Relaxed surfaces of VMo3 (Fm-3m)

Miller indices refer to the conventional cell with roughly a = 6.2 Å. A slab's termination, or an adsorbate's site, needn't be the most stable one. Unless it was free, the lattice is the bulk crystal's, which may come from another functional.

A (111) slab (12 Mo and 4 V atoms), relaxed in r2SCAN with the first 6 atoms held:
16
Lattice="4.3937 0 0 -2.1968 3.805 0 0 0 28.0328" pbc="T T F"
Mo 2.197 1.268 11.774
Mo 0 0 12.671
V 0 2.537 13.568
Mo 2.197 1.268 14.465
Mo 0 0 15.362
Mo 0 2.537 16.259
Mo 0 0 7.538
Mo 0 2.537 8.27
Mo 2.197 1.268 8.981
V 0 0 9.939
Mo 0 2.537 10.85
V 2.197 1.268 17.192
Mo 0 0 18.061
Mo 0 2.537 19.011
Mo 2.197 1.268 19.749
V 0 0 20.468

A (210) slab (48 Mo and 16 V atoms), relaxed in r2SCAN:
64
Lattice="6.2136 0 0 0 13.8939 0 0 0 25.6952" pbc="T T F"
Mo 1.58 1.944 7.517
Mo 4.634 1.944 7.517
Mo 3.107 0.005 8.079
V 0 0.056 8.105
Mo 0 6.811 8.134
V 3.107 6.782 8.145
Mo 1.567 4.909 8.658
Mo 4.646 4.909 8.658
Mo 1.533 11.81 8.732
Mo 4.68 11.81 8.732
V 3.107 2.735 9.354
Mo 0 2.784 9.382
V 0 9.825 9.387
Mo 3.107 9.809 9.369
Mo 1.559 7.664 10.001
Mo 4.655 7.664 10.001
Mo 1.551 0.662 10.131
Mo 4.663 0.662 10.131
Mo 3.107 5.55 10.767
V 0 5.567 10.769
Mo 0 12.494 10.803
V 3.107 12.486 10.796
Mo 1.554 3.468 11.455
Mo 4.66 3.468 11.455
Mo 1.555 10.42 11.451
Mo 4.658 10.42 11.451
Mo 0 8.345 12.132
V 3.107 8.341 12.126
V 0 1.392 12.187
Mo 3.107 1.376 12.178
Mo 1.548 6.27 12.801
Mo 4.665 6.27 12.801
Mo 1.558 13.182 12.894
Mo 4.655 13.182 12.894
Mo 0 4.181 13.517
V 3.107 4.165 13.509
V 0 11.11 13.569
Mo 3.107 11.106 13.564
Mo 1.553 2.089 14.24
Mo 4.661 2.089 14.24
Mo 1.551 9.031 14.244
Mo 4.662 9.031 14.244
Mo 0 0.008 14.928
V 0 6.965 14.9
Mo 3.107 6.958 14.893
V 3.107 13.885 14.926
Mo 1.556 4.896 15.564
Mo 4.658 4.896 15.564
Mo 1.548 11.787 15.694
Mo 4.666 11.787 15.694
V 0 2.822 16.341
Mo 3.107 2.774 16.313
Mo 0 9.643 16.326
V 3.107 9.627 16.308
Mo 1.539 0.648 17.037
Mo 4.674 0.648 17.037
Mo 1.574 7.641 16.963
Mo 4.64 7.641 16.963
V 3.107 5.502 17.59
Mo 0 5.552 17.616
Mo 3.107 12.641 17.561
V 0 12.669 17.55
Mo 1.527 3.613 18.178
Mo 4.687 3.613 18.178

A (221) slab (30 Mo and 10 V atoms), relaxed in r2SCAN:
40
Lattice="4.3937 0 0 0 13.181 0 0 0 24.9359" pbc="T T F"
Mo 2.197 4.302 7.525
Mo 0 2.891 7.957
V 2.197 9.457 8.074
Mo 2.197 1.419 8.421
Mo 0 8.034 8.453
V 0 0.015 8.948
Mo 2.197 6.564 8.897
Mo 0 5.115 9.307
Mo 2.197 11.71 9.392
V 2.197 3.65 9.85
Mo 0 10.277 9.828
Mo 0 2.204 10.402
Mo 2.197 8.796 10.376
Mo 2.197 0.738 10.92
V 0 7.349 10.876
Mo 2.197 5.866 11.42
Mo 0 12.469 11.414
Mo 0 4.404 11.937
V 2.197 10.994 11.914
Mo 0 9.517 12.448
Mo 2.197 2.932 12.488
V 0 1.454 13.022
Mo 2.197 8.044 12.998
Mo 0 6.582 13.516
Mo 2.197 13.161 13.522
Mo 0 11.711 14.016
V 2.197 5.1 14.06
Mo 2.197 10.245 14.534
Mo 0 3.652 14.56
Mo 2.197 2.172 15.108
V 0 8.799 15.086
Mo 0 0.739 15.544
Mo 2.197 7.333 15.629
Mo 0 5.885 16.039
V 2.197 12.434 15.988
Mo 2.197 4.414 16.483
Mo 0 11.03 16.515
V 0 2.992 16.862
Mo 2.197 9.557 16.979
Mo 0 8.146 17.41
